Relaxed surfaces of Sr3Ru2O7 (Ccce)

Miller indices refer to the conventional cell with roughly a = 5.5 Å, b = 20.7 Å, c = 5.5 Å. A slab's termination, or an adsorbate's site, needn't be the most stable one. Unless it was free, the lattice is the bulk crystal's, which may come from another functional.

A (010) slab (14 O, 4 Ru and 6 Sr atoms, net moment 8 μB), relaxed in RPBE:
24
Lattice="5.621 0 0 0 5.6212 0 0 0 23.5495" pbc="T T F"
O 0 1.405 7.704
O 2.811 4.216 7.704
Sr 2.811 1.405 7.897
Sr 0 4.216 7.897
O 3.953 0.263 9.74
Ru 0 1.405 9.722
O 1.668 2.547 9.74
O 4.479 3.074 9.74
Ru 2.811 4.216 9.722
O 1.142 5.358 9.74
O 0 1.405 11.775
Sr 2.811 1.405 11.775
Sr 0 4.216 11.775
O 2.811 4.216 11.775
O 1.668 0.263 13.81
Ru 0 1.405 13.827
O 3.953 2.547 13.81
O 1.142 3.074 13.81
Ru 2.811 4.216 13.827
O 4.479 5.358 13.81
Sr 2.811 1.405 15.652
Sr 0 4.216 15.652
O 0 1.405 15.845
O 2.811 4.216 15.845

A (010) slab with C added as an adsorbate (1 C, 14 O, 4 Ru and 6 Sr atoms, net moment 5.9 μB), relaxed in RPBE with the first 14 atoms held:
25
Lattice="5.621 0 0 0 5.6212 0 0 0 23.5495" pbc="T T F"
O 0 1.405 6.454
O 2.811 4.216 6.454
Sr 2.811 1.405 6.647
Sr 0 4.216 6.647
O 3.953 0.263 8.49
Ru 0 1.405 8.472
O 1.668 2.547 8.49
O 4.479 3.074 8.49
Ru 2.811 4.216 8.472
O 1.142 5.358 8.49
O 0 1.405 10.525
Sr 2.811 1.405 10.525
Sr 0 4.216 10.525
O 2.811 4.216 10.525
O 1.694 0.289 12.571
Ru 0 1.405 12.592
O 3.927 2.521 12.571
O 1.129 3.087 12.552
Ru 2.811 4.216 12.592
O 4.492 5.345 12.552
O 0 1.405 14.532
Sr 2.811 1.405 14.536
O 2.811 4.216 14.532
Sr 0 4.216 14.576
C 0 4.216 17.286

A (010) slab with C added as an adsorbate (1 C, 14 O, 4 Ru and 6 Sr atoms, net moment 6 μB), relaxed in RPBE with the first 14 atoms held:
25
Lattice="5.621 0 0 0 5.6212 0 0 0 23.5495" pbc="T T F"
O 0 1.405 6.454
O 2.811 4.216 6.454
Sr 2.811 1.405 6.647
Sr 0 4.216 6.647
O 3.953 0.263 8.49
Ru 0 1.405 8.472
O 1.668 2.547 8.49
O 4.479 3.074 8.49
Ru 2.811 4.216 8.472
O 1.142 5.358 8.49
O 0 1.405 10.525
Sr 2.811 1.405 10.525
Sr 0 4.216 10.525
O 2.811 4.216 10.525
Ru 0.005 1.411 12.546
O 3.93 2.5 12.542
Ru 2.816 4.213 12.509
O 1.692 0.307 12.588
O 1.097 3.102 12.552
O 4.525 5.339 12.576
Sr 2.851 1.407 14.393
Sr 0.026 4.23 14.392
O 2.824 4.206 14.506
O 5.613 1.43 14.552
C 2.835 4.245 15.765

A (010) slab with H added as an adsorbate (1 H, 14 O, 4 Ru and 6 Sr atoms, net moment 7 μB), relaxed in RPBE with the first 14 atoms held:
25
Lattice="5.621 0 0 0 5.6212 0 0 0 23.5495" pbc="T T F"
O 0 1.405 6.454
O 2.811 4.216 6.454
Sr 2.811 1.405 6.647
Sr 0 4.216 6.647
O 3.953 0.263 8.49
Ru 0 1.405 8.472
O 1.668 2.547 8.49
O 4.479 3.074 8.49
Ru 2.811 4.216 8.472
O 1.142 5.358 8.49
O 0 1.405 10.525
Sr 2.811 1.405 10.525
Sr 0 4.216 10.525
O 2.811 4.216 10.525
Ru 2.808 4.221 12.449
Ru 5.613 1.406 12.611
O 1.641 0.216 12.693
O 3.967 2.588 12.661
O 1.189 3.048 12.692
O 4.439 5.374 12.662
Sr 2.793 1.441 14.458
Sr 0.01 4.233 14.458
O 5.594 1.401 14.66
O 2.745 4.17 15.312
H 2.818 4.224 16.282

A (010) slab with OH added as an adsorbate (1 H, 15 O, 4 Ru and 6 Sr atoms, net moment 8.8 μB), relaxed in RPBE with the first 14 atoms held:
26
Lattice="5.621 0 0 0 5.6212 0 0 0 23.5495" pbc="T T F"
O 0 1.405 6.454
O 2.811 4.216 6.454
Sr 2.811 1.405 6.647
Sr 0 4.216 6.647
O 3.953 0.263 8.49
Ru 0 1.405 8.472
O 1.668 2.547 8.49
O 4.479 3.074 8.49
Ru 2.811 4.216 8.472
O 1.142 5.358 8.49
O 0 1.405 10.525
Sr 2.811 1.405 10.525
Sr 0 4.216 10.525
O 2.811 4.216 10.525
O 3.963 2.558 12.378
Ru 5.606 1.462 12.605
O 1.15 3.113 12.56
Ru 2.867 4.199 12.601
O 4.515 5.37 12.568
O 1.687 0.285 12.716
O 5.456 1.594 14.5
O 2.981 4.053 14.492
Sr 2.812 1.387 14.69
Sr 0.216 4.412 14.661
O 1.55 0.053 16.362
H 1.144 0.446 17.149

A (010) slab (14 O, 4 Ru and 6 Sr atoms, net moment 8 μB), relaxed in RPBE with the first 14 atoms held:
24
Lattice="5.621 0 0 0 5.6212 0 0 0 23.5495" pbc="T T F"
O 0 1.405 6.454
O 2.811 4.216 6.454
Sr 2.811 1.405 6.647
Sr 0 4.216 6.647
O 3.953 0.263 8.49
Ru 0 1.405 8.472
O 1.668 2.547 8.49
O 4.479 3.074 8.49
Ru 2.811 4.216 8.472
O 1.142 5.358 8.49
O 0 1.405 10.525
Sr 2.811 1.405 10.525
Sr 0 4.216 10.525
O 2.811 4.216 10.525
O 1.669 0.264 12.562
Ru 0 1.406 12.579
O 3.951 2.546 12.56
O 1.141 3.075 12.561
Ru 2.811 4.216 12.579
O 4.479 5.358 12.561
Sr 2.812 1.406 14.404
Sr 0 4.216 14.404
O 5.62 1.407 14.598
O 2.812 4.216 14.598

A (010) slab with N added as an adsorbate (1 N, 14 O, 4 Ru and 6 Sr atoms, net moment 6.7 μB), relaxed in RPBE with the first 14 atoms held:
25
Lattice="5.621 0 0 0 5.6212 0 0 0 23.5495" pbc="T T F"
O 0 1.405 6.454
O 2.811 4.216 6.454
Sr 2.811 1.405 6.647
Sr 0 4.216 6.647
O 3.953 0.263 8.49
Ru 0 1.405 8.472
O 1.668 2.547 8.49
O 4.479 3.074 8.49
Ru 2.811 4.216 8.472
O 1.142 5.358 8.49
O 0 1.405 10.525
Sr 2.811 1.405 10.525
Sr 0 4.216 10.525
O 2.811 4.216 10.525
O 1.125 3.085 12.521
Ru 2.802 4.19 12.546
O 1.677 0.253 12.642
Ru 0.022 1.416 12.606
O 3.958 2.54 12.559
O 4.463 5.366 12.702
Sr 2.967 1.333 14.489
Sr 0.043 4.214 14.502
O 0.042 1.501 14.581
O 2.631 3.946 14.672
N 3.288 4.599 15.655

A (112) slab (70 O, 20 Ru and 30 Sr atoms, net moment 36 μB), relaxed in r2SCAN:
120
Lattice="10.6568 0 0 -2.8709 12.0307 0 0 0 27.9974" pbc="T T F"
Sr 7.247 11.268 8.017
O 6.011 8.78 8.171
O 7.168 2.897 8.376
O -1.094 11.924 8.416
Ru 3.737 0.027 8.586
O 5.567 0.659 8.579
O 1.211 10.248 8.584
Sr 4.273 6.771 8.704
Ru 7.444 1.156 8.839
O 2.814 4.232 8.945
O 5.04 11.225 9.016
O 9.464 1.453 9.064
Sr 7.906 7.621 9.181
Sr 1.188 2.247 9.339
O 6.464 5.581 9.267
O -0.46 8.241 9.535
Ru 1.458 8.616 9.475
Sr 5.01 3.209 9.666
O 1.913 6.713 9.738
O 3.557 8.918 9.65
Ru 5.408 9.52 9.836
O 3.385 1.332 9.945
Sr 8.613 3.898 10.135
O 7.36 10.075 10.176
O 0.384 4.398 10.538
Sr -0.927 10.52 10.539
Ru 2.276 4.983 10.592
O 7.269 1.28 10.745
O 5.834 7.813 10.78
O 4.207 5.553 10.903
Sr 2.856 11.315 10.936
Ru 6.188 5.903 11.146
O 8.148 6.316 11.388
O 1.52 8.998 11.388
Sr 9.381 0.281 11.46
O 6.541 3.991 11.512
O 2.685 3.332 11.616
O 1.111 0.961 11.659
Sr -0.134 6.937 11.683
O 5.016 10.292 11.702
Ru 3.052 1.406 11.89
O 4.966 1.812 12.177
Sr 3.574 7.81 12.187
O 0.604 11.511 12.211
Ru 6.88 2.262 12.42
O 1.921 5.824 12.422
O 8.82 2.743 12.61
Sr 7.185 8.723 12.662
Sr 0.56 3.312 12.913
O -1.057 9.282 12.879
O 5.873 6.255 13.095
Ru 0.881 9.778 13.117
O 7.196 0.52 13.313
Sr 4.259 4.215 13.379
O 2.807 10.241 13.419
Ru 4.729 10.661 13.646
Sr 7.942 5.067 13.805
O 6.688 11.107 13.85
O 2.755 1.613 13.851
O 1.23 8.013 13.973
O 5.121 8.762 14.024
O 6.466 3.13 14.147
O -0.338 5.667 14.148
Sr -1.592 11.707 14.193
Ru 1.622 6.113 14.351
Sr 4.962 0.528 14.618
O 3.543 6.533 14.578
O 2.026 4.223 14.684
Ru 5.469 6.996 14.881
O 0.477 10.52 14.903
Sr 8.662 1.432 15.084
O 7.407 7.493 15.118
Sr -0.834 8.051 15.335
O 0.401 2 15.387
Ru 2.341 2.481 15.578
O 4.43 10.95 15.575
O 4.256 2.932 15.82
O 5.746 5.263 15.786
Sr 2.777 8.965 15.81
Ru 6.17 3.337 16.107
O 8.11 3.782 16.338
O 1.335 6.482 16.296
Sr 6.485 9.837 16.314
O 6.537 1.411 16.381
O 2.68 0.753 16.486
Sr -0.16 4.463 16.538
O 4.831 7.777 16.61
O -1.798 10.458 16.609
Ru 0.163 10.871 16.851
Sr 3.495 5.459 17.061
O 2.143 11.221 17.095
O 0.517 8.962 17.218
O 1.953 3.464 17.253
Ru 4.075 11.792 17.406
O 8.837 0.346 17.46
Sr 7.277 6.255 17.458
O -1.01 6.699 17.821
Sr 0.608 0.845 17.863
O 5.836 3.412 18.053
Ru 0.943 7.254 18.161
Sr 4.211 1.535 18.331
O 2.793 7.856 18.347
O 4.438 10.061 18.26
Ru 4.893 8.158 18.522
O 6.811 8.533 18.463
Sr 8.033 2.496 18.658
O -0.114 11.193 18.731
Sr -1.556 9.153 18.816
O -0.243 3.29 18.933
O 1.31 5.549 18.981
O 6.408 0.512 19.052
Ru 1.777 3.588 19.159
Sr 2.078 10.003 19.293
O 3.655 4.085 19.419
Ru 5.484 4.716 19.411
O 5.14 6.527 19.414
O 2.054 1.846 19.622
O 7.445 4.85 19.582
O 0.339 7.995 19.827
Sr -0.896 5.507 19.98

A (001) slab (28 O, 8 Ru and 12 Sr atoms, net moment 16 μB), relaxed in r2SCAN:
48
Lattice="5.5312 0 0 -2.7656 10.2917 0 0 0 26.0677" pbc="T T F"
O 1.116 3.1 7.824
O -1.116 7.192 7.824
O 2.766 5.146 8.688
Sr 0 5.146 8.811
Ru 2.598 3.161 8.922
Ru 2.934 7.131 8.922
Sr -0.001 1.254 8.986
Sr 0.001 9.038 8.986
O 2.734 1.169 9.069
O 2.798 9.123 9.069
O 4.355 3.227 9.967
O 1.176 7.065 9.967
O 1.664 3.263 10.58
O -1.664 7.029 10.58
O -0.004 1.154 11.6
Ru -0.011 3.164 11.6
O 0 5.146 11.647
Ru 0.011 7.127 11.6
O 0.004 9.138 11.6
Sr 2.752 1.336 11.69
Sr 2.766 5.146 11.749
Sr 2.779 8.955 11.69
O 3.919 3.154 12.807
O 1.612 7.137 12.807
O 1.154 3.154 13.261
O -1.154 7.137 13.261
Sr 0 5.146 14.318
Sr -0.013 1.336 14.377
O 2.766 5.146 14.421
Sr 0.013 8.955 14.377
O 2.762 1.154 14.468
Ru 2.754 3.164 14.468
Ru 2.777 7.127 14.468
O 2.769 9.138 14.468
O 4.43 3.263 15.488
O 1.101 7.029 15.488
O 1.59 3.227 16.101
O -1.59 7.065 16.101
O -0.032 1.169 16.999
O 0.032 9.123 16.999
Sr 2.764 1.254 17.082
Ru -0.168 3.161 17.146
Ru 0.168 7.131 17.146
Sr 2.767 9.038 17.082
Sr 2.766 5.146 17.257
O 0 5.146 17.38
O 3.882 3.1 18.244
O 1.649 7.192 18.244

A (111) slab (42 O, 12 Ru and 18 Sr atoms, net moment 24 μB), relaxed in r2SCAN:
72
Lattice="7.8228 0 0 1.9555 10.4759 0 0 0 26.9279" pbc="T T F"
Sr 8.803 5.775 8.001
O 2.732 7.743 8.084
O 7.047 7.748 8.083
Sr 4.88 9.23 8.566
Sr 8.805 9.363 8.719
O 0.971 3.293 8.792
O 2.933 1.227 9.133
O 6.832 1.26 9.193
Ru 2.907 3.158 9.309
Ru 6.861 3.182 9.332
O 4.885 3.247 9.462
O 2.818 5.203 9.512
O 6.952 5.212 9.501
Ru 2.961 7.175 9.928
O 4.888 7.172 9.861
Ru 6.814 7.176 9.923
O 8.799 7.199 10.175
O 2.975 9.165 10.416
O 6.798 9.161 10.411
Sr 4.854 1.09 10.821
Sr 0.989 1.119 10.887
O 2.535 3.058 11.204
O 7.255 3.082 11.217
Sr 4.881 4.901 11.404
Sr 0.987 4.983 11.576
O 3.154 6.768 11.911
O 6.623 6.756 11.908
Sr 4.893 8.594 12.267
Sr 8.793 8.613 12.264
O 2.961 0.591 12.732
O 6.819 0.592 12.721
O 4.891 2.653 12.774
Ru 2.953 2.567 13.092
Ru 6.829 2.565 13.089
O 0.98 2.465 13.349
O 2.929 4.511 13.452
O 6.85 4.505 13.476
O 8.799 6.55 13.579
Ru 6.826 6.449 13.836
Ru 2.95 6.451 13.839
O 4.888 6.362 14.154
O 2.96 8.424 14.206
O 6.818 8.425 14.196
Sr 0.986 0.403 14.664
Sr 4.886 0.422 14.661
O 6.625 2.248 15.017
O 3.156 2.26 15.02
Sr 0.969 4.033 15.352
Sr 4.898 4.115 15.524
O 2.524 5.934 15.711
O 7.244 5.958 15.724
Sr 8.79 7.897 16.041
Sr 4.925 7.926 16.107
O 4.936 10.33 16.517
O 8.759 10.326 16.511
O 0.98 1.816 16.753
Ru 2.965 1.84 17.005
Ru 6.818 1.84 17
O 4.891 1.844 17.067
O 2.827 3.803 17.427
O 6.961 3.812 17.415
O 4.894 5.768 17.466
Ru 2.918 5.834 17.596
Ru 6.872 5.857 17.618
O 2.947 7.755 17.735
O 6.846 7.788 17.795
O 8.808 5.722 18.136
Sr 2.929 10.129 18.209
Sr 6.855 10.261 18.362
O 2.732 1.268 18.845
O 7.047 1.272 18.844
Sr 0.976 3.24 18.927

A (221) slab (70 O, 20 Ru and 30 Sr atoms, net moment 36 μB), relaxed in r2SCAN:
120
Lattice="10.6568 0 0 -1.4355 12.2857 0 0 0 28.0944" pbc="T T F"
O 1.373 11.17 8.088
O 4.08 1.369 8.449
Ru 3.07 11.8 8.438
Sr 10.026 2.515 8.57
O 8.082 4.347 8.603
O 7.251 10.269 8.646
O 4.978 11.906 8.576
Sr 5.715 5.637 8.871
O 3.605 7.495 8.864
Sr 1.553 8.862 9.002
Ru 6.843 12.023 9.024
O 1.689 2.629 9.188
Ru 3.629 2.922 9.366
O 7.944 1.691 9.517
O 10.121 0.145 9.626
O 3.36 4.86 9.609
O 7.304 7.506 9.695
Sr 5.247 9.221 9.739
O 5.673 3.362 9.81
Sr 9.329 6.037 9.835
O 3.148 10.473 9.888
Sr 1.859 0.238 9.997
O 1.079 6.582 10.12
Ru 7.577 3.429 10.234
Ru 3.058 6.593 10.47
Sr 8.549 9.809 10.717
O 9.561 3.606 10.783
O 0.456 9.957 11.045
O 6.369 11.541 11.045
Sr 5.741 0.781 11.052
O 4.991 6.653 11.054
O 7.297 5.157 11.169
O 3.595 2.56 11.267
Sr 1.319 3.861 11.367
O 2.772 8.313 11.439
Ru 6.915 7.045 11.538
Ru 2.384 10.241 11.716
Sr 9.31 1.11 11.936
O 6.473 8.939 11.914
O 8.861 7.34 12.013
O 1.999 12.157 11.957
O 7.242 2.542 12.054
Sr 5.007 4.345 12.298
O 2.714 5.688 12.255
O 1.107 1.395 12.443
Sr 0.611 7.604 12.494
O 4.2 10.499 12.472
Ru 6.151 10.687 12.777
Ru 3.052 1.561 12.902
O 8.129 10.893 13.099
Sr 8.633 4.703 13.213
O 6.512 6.594 13.446
Sr 4.295 7.958 13.407
O 4.978 1.737 13.468
O 1.775 9.821 13.545
O 7.245 0.154 13.585
O 0.392 4.977 13.709
Sr -0.202 11.233 13.743
O 2.705 3.344 13.765
Ru 6.884 2.049 13.953
Ru 2.337 5.255 14.142
O 6.516 3.96 14.329
O 8.829 2.327 14.385
Sr 7.988 8.357 14.351
O 1.976 7.15 14.51
O 6.011 9.769 14.549
O 2.709 0.71 14.649
O 4.243 5.567 14.626
Sr 3.491 11.632 14.687
Sr 0.588 2.601 14.882
O -0.343 8.697 14.995
Ru 6.169 5.743 15.193
Ru 1.635 8.902 15.317
O 3.586 9.09 15.623
Sr 7.175 11.986 15.6
O 8.115 5.909 15.652
O 6.507 1.616 15.839
Sr 4.214 2.959 15.796
O 1.979 4.762 16.04
O 5.787 7.433 16.137
O -1.075 12.25 16.082
Sr -0.089 6.195 16.159
O 1.312 10.651 16.181
Ru 5.402 9.349 16.379
Ru 2.307 0.259 16.556
Sr 7.903 3.443 16.727
O 5.014 11.277 16.655
O 5.627 4.744 16.827
O 1.924 2.148 16.926
O 4.23 0.651 17.04
Sr 3.481 6.523 17.042
O 1.417 8.049 17.049
O 7.329 9.633 17.05
O -0.34 3.699 17.311
Sr -0.763 9.781 17.378
Ru 6.163 0.712 17.625
Ru 1.645 3.875 17.861
O 8.142 0.722 17.974
Sr 7.362 7.066 18.097
O 4.638 9.117 18.206
Sr -0.108 1.267 18.259
O 3.549 3.942 18.285
Sr 2.539 10.369 18.356
O 0.482 12.084 18.4
O 5.861 2.444 18.485
O 9.757 7.159 18.469
O 1.277 5.613 18.578
Ru 5.592 4.382 18.729
O 7.532 4.676 18.906
Ru 0.943 7.567 19.071
Sr 6.233 10.728 19.093
Sr 3.507 1.667 19.223
O 4.181 12.095 19.231
O 0.535 9.321 19.449
O 1.139 2.958 19.491
Sr 9.852 4.789 19.524
O 2.808 7.684 19.518
O 5.142 5.935 19.645
Ru 4.716 7.789 19.657
O 6.413 8.42 20.006

A (201) slab (70 O, 20 Ru and 30 Sr atoms, net moment 40 μB), relaxed in r2SCAN:
120
Lattice="12.007 0 0 -5.6358 10.6022 0 0 0 27.5928" pbc="T T F"
O 3.758 0.314 7.762
O 6.993 5.376 7.882
O -2.35 5.963 8.306
O 0.475 6.426 8.366
Ru 7.829 6.917 8.401
Sr 6.113 0.601 8.479
Sr 2.877 2.47 8.459
Ru -0.722 5.01 8.522
Sr 4.099 9.158 8.505
O 0.763 3.728 8.628
O 6.045 7.826 8.609
O -3.297 8.629 8.581
O 9.11 1.217 8.847
O 5.347 3.014 8.771
Sr 5 5.685 9.324
Ru 1.147 7.971 9.276
Ru -2.354 10.061 9.344
Sr 8.093 3.753 9.409
O -0.554 8.993 9.36
O 2.921 7.126 9.451
O 1.665 0.589 9.645
Sr -0.508 1.77 9.648
O 2.033 9.721 9.801
O -1.503 4.004 9.944
O 4.335 0.924 10.33
O 7.854 6.582 10.29
Ru 8.662 0.611 10.635
O 6.988 1.709 10.632
Ru 5.223 2.674 10.665
O 3.471 3.644 10.706
Sr 1.476 5.04 10.722
Sr -1.768 7.029 10.714
Sr 6.912 8.89 10.744
O 4.738 10.116 10.677
O 6.184 4.369 11.032
O -2.667 9.3 11.242
O 0.872 7.606 11.379
O 9.603 2.028 11.595
O 0.281 2.743 11.906
Ru -1.468 3.74 11.933
Sr 3.289 8.126 11.945
Sr 0.033 10.035 11.928
Sr 2.442 1.433 11.959
O 8.799 4.681 12.002
Ru 7.155 5.82 11.968
O 5.476 6.901 11.974
O -0.481 5.437 12.257
O 2.527 10.449 12.44
O 5.07 2.286 12.62
O 8.134 7.284 12.869
Sr 10.87 0.665 13.21
Sr 7.577 2.651 13.16
Sr 4.313 4.611 13.18
O 2.194 5.873 13.159
Ru 0.47 6.913 13.167
O -1.199 7.971 13.196
Ru -2.919 8.967 13.199
O -4.652 9.996 13.199
O 3.7 0.036 13.584
O 6.654 5.003 13.694
O -1.558 3.478 13.899
O 1.397 8.445 14.009
O 6.296 0.51 14.396
Ru 4.627 1.569 14.426
O 2.903 2.609 14.434
Sr 0.784 3.87 14.413
Sr -2.481 5.83 14.433
Sr 6.233 7.817 14.383
O 4.113 9.087 14.394
Ru 2.38 10.116 14.394
O 8.97 1.197 14.724
O 0.027 6.195 14.973
O -3.066 8.634 15.153
O 5.577 3.044 15.336
Sr 1.808 0.355 15.648
O -0.379 1.58 15.619
Ru 9.949 2.661 15.625
O 8.304 3.801 15.591
Sr 2.654 7.049 15.634
Ru 6.564 4.742 15.66
O 4.815 5.739 15.687
Sr -0.572 9.048 15.665
O 7.501 6.454 15.997
O 4.224 0.876 16.214
O 2.128 9.783 16.351
O -1.087 4.112 16.561
Sr 4.556 10.193 16.849
Sr 6.864 1.452 16.879
Sr 3.62 3.441 16.871
O 1.626 4.837 16.887
Ru -0.126 5.807 16.927
O 6.73 8.968 16.916
O -1.891 6.772 16.96
Ru -3.565 7.87 16.958
O 9.249 1.899 17.303
O 0.762 7.558 17.263
O 6.6 4.477 17.649
O -2.572 9.362 17.791
Sr 5.605 6.711 17.945
O 3.432 7.893 17.948
O 2.175 1.355 18.142
Sr 9.011 4.728 18.184
Ru 1.815 9.022 18.249
O 0.015 10.09 18.233
Ru 3.949 0.511 18.317
Sr 0.097 2.797 18.269
O 7.994 7.265 18.745
O -0.25 5.467 18.822
O 11.059 0.656 18.984
O 4.334 4.753 18.965
O 2.758 10.454 19.012
Ru 5.819 3.472 19.07
Sr 2.22 6.011 19.134
Sr -1.016 7.88 19.114
Sr -4.638 9.926 19.088
Ru 9.275 1.564 19.191
O 4.622 2.055 19.227
O 7.447 2.518 19.287
O 10.111 3.105 19.711
O 1.339 8.167 19.831

A (221) slab (70 O, 20 Ru and 30 Sr atoms, net moment 40 μB), relaxed in r2SCAN:
120
Lattice="10.6568 0 0 -1.4355 12.2857 0 0 0 27.696" pbc="T T F"
O 0.567 0.572 7.866
Ru 9.588 1.252 8.137
O 8.737 2.833 8.144
Sr -0.595 7.387 8.404
O 8.069 9.201 8.378
O 6.599 4.257 8.598
Sr 5.614 10.508 8.592
O 4.845 0.159 8.655
O 3.961 6.149 8.726
Sr 2.715 1.293 8.877
Ru 8.355 4.583 8.942
O 1.669 7.561 9.086
O 8.566 0.072 9.202
O -0.36 4.988 9.284
Ru 3.59 7.827 9.292
O 8.013 6.573 9.368
O 3.364 9.822 9.45
Sr 6.234 2.008 9.598
O 5.639 8.25 9.572
Sr 9.365 10.947 9.552
O 3.922 3.278 9.669
Sr 2.027 5.14 9.85
Ru 7.559 8.352 10.005
O 1.054 11.405 10.083
Ru 3.033 11.533 10.302
Sr 5.695 5.638 10.499
O 9.544 8.549 10.601
Sr 10.085 2.656 10.766
O 4.967 11.682 10.77
O 8.122 4.402 10.885
O 7.238 10.1 10.875
O 4.136 1.025 11.218
O 1.791 2.652 11.222
O 3.485 7.625 11.184
Sr 1.29 8.895 11.217
Ru 6.889 12.041 11.23
O 7.932 1.686 11.505
Ru 3.754 2.945 11.531
O 10.262 0.036 11.7
O 5.702 3.271 11.823
Sr 9.351 6.218 11.792
O 7.173 7.482 11.816
O 3.444 4.858 11.876
Sr 5.037 9.33 12.065
O 2.777 10.671 12.112
O 1.115 6.351 12.346
Sr 2.002 0.27 12.384
Ru 7.56 3.373 12.487
Ru 3.037 6.56 12.795
Sr 8.628 9.729 12.931
O 9.519 3.515 13.079
Sr 5.659 0.614 13.226
O 6.464 11.636 13.164
O 4.945 6.783 13.312
O 7.193 5.119 13.356
O 3.549 2.528 13.511
Sr 1.324 3.868 13.59
O 2.634 8.319 13.648
O 0.39 9.997 13.55
Ru 6.859 7.019 13.702
O 6.588 8.948 14.048
Ru 2.362 10.248 13.994
Sr 9.332 1.113 14.106
O 8.832 7.27 14.146
O 7.107 2.453 14.185
O 2.028 12.148 14.34
O 4.276 10.484 14.384
Sr 4.998 4.367 14.47
O 2.757 5.632 14.532
O 1.138 1.467 14.617
Sr 0.593 7.538 14.765
Ru 6.184 10.707 14.901
Ru 3.096 1.609 15.209
Sr 8.655 4.712 15.312
O 8.106 10.916 15.35
O 6.444 6.596 15.584
Sr 4.184 7.937 15.631
O 7.213 0.124 15.82
O 4.955 1.71 15.873
O 2.048 9.785 15.88
Sr -0.129 11.05 15.904
O 0.395 4.946 15.996
Ru 6.903 2.037 16.165
O 2.725 3.295 16.191
O 8.866 2.33 16.474
O 6.521 3.957 16.478
Ru 2.332 5.226 16.466
Sr 7.931 8.372 16.479
O 5.736 9.642 16.512
O 2.535 0.579 16.811
O 1.983 7.167 16.821
Sr 0.571 2.326 16.93
O 4.254 5.585 16.926
O -0.323 8.718 17.095
Sr 3.526 11.63 17.197
Ru 6.188 5.734 17.394
O 8.167 5.863 17.613
Ru 1.662 8.916 17.691
Sr 7.194 12.127 17.846
O 6.735 1.703 18.027
Sr 4.422 2.973 18.098
Sr -0.144 6.32 18.144
O 3.582 9.017 18.124
O 5.858 7.445 18.246
O 1.209 10.695 18.328
Ru 5.631 9.441 18.404
O -1.075 12.28 18.412
O 2.09 4.909 18.494
O 7.552 9.707 18.61
Ru 2.302 0.398 18.754
Sr 7.942 3.688 18.819
O 5.812 4.822 19.041
O 5.26 11.118 18.97
O 4.058 0.724 19.098
Sr 3.607 6.759 19.104
O 1.152 8.066 19.318
Sr -0.84 9.88 19.292
O 1.92 2.149 19.552
Ru 1.069 3.73 19.559
O 10.09 4.41 19.83

A (041) slab (42 O, 12 Ru and 18 Sr atoms, net moment 24 μB), relaxed in r2SCAN:
72
Lattice="5.5312 0 0 -2.7656 15.1103 0 0 0 30.6813" pbc="T T F"
Sr 0.032 5.412 7.948
O 2.804 5.527 7.94
O 4.454 3.302 8.415
Ru 2.945 4.032 9.209
O 0.011 7.264 9.603
Sr 2.829 7.279 9.778
O 1.15 4.643 9.936
O 2.781 2.48 10.538
O 3.84 5.143 10.475
Sr 0.005 2.521 10.573
Ru 0.029 5.889 11.064
O 1.129 0.411 11.407
O 2.799 9.296 11.495
Sr 0.052 9.173 11.61
O 1.663 6.745 11.816
Ru 2.611 1.258 12.137
O -1.079 7.127 12.2
O 0.059 4.551 12.55
Sr 2.766 4.552 12.601
O 4.367 2.071 12.754
Ru 2.791 7.901 12.937
O 1.685 2.435 13.327
O -0.016 11.202 13.291
Sr 2.818 11.085 13.429
Sr 0.014 0.072 13.559
O 1.181 8.729 13.738
O 0.02 15.089 13.654
Ru -0.017 3.171 13.988
O -1.589 9.02 14.076
Sr 0.012 6.547 14.409
O 2.741 6.511 14.372
O 3.913 4.022 14.812
Ru 0.015 9.921 14.796
O 1.115 4.355 15.167
Sr 0.02 13.17 15.154
O 2.815 13.326 15.181
O -0.049 1.784 15.501
Sr 2.746 1.941 15.528
O 1.651 10.755 15.515
Ru 2.751 5.19 15.885
O -1.148 11.089 15.87
O 0.025 8.599 16.309
Sr 2.754 8.564 16.272
O 4.355 6.091 16.605
Ru 2.783 11.94 16.693
O 1.585 6.381 16.944
O 2.746 0.022 17.027
Sr 2.751 15.038 17.122
Sr -0.053 4.026 17.252
O 2.782 3.908 17.39
O 1.081 12.675 17.354
Ru -0.025 7.21 17.744
O -1.601 13.039 17.927
Sr -0.001 10.558 18.08
O 2.707 10.559 18.131
O 3.844 7.984 18.481
Ru 0.155 13.852 18.545
O 1.102 8.365 18.866
Sr 2.714 5.937 19.071
O -0.034 5.814 19.186
O 1.637 14.7 19.274
Ru 2.737 9.221 19.617
O -0.015 12.63 20.143
Sr 2.76 12.589 20.109
O -1.074 9.967 20.206
O 1.616 10.467 20.746
Sr -0.064 7.831 20.904
O 2.755 7.847 21.079
Ru -0.18 11.079 21.472
O -1.689 11.809 22.266
O -0.038 9.584 22.741
Sr 2.734 9.698 22.734
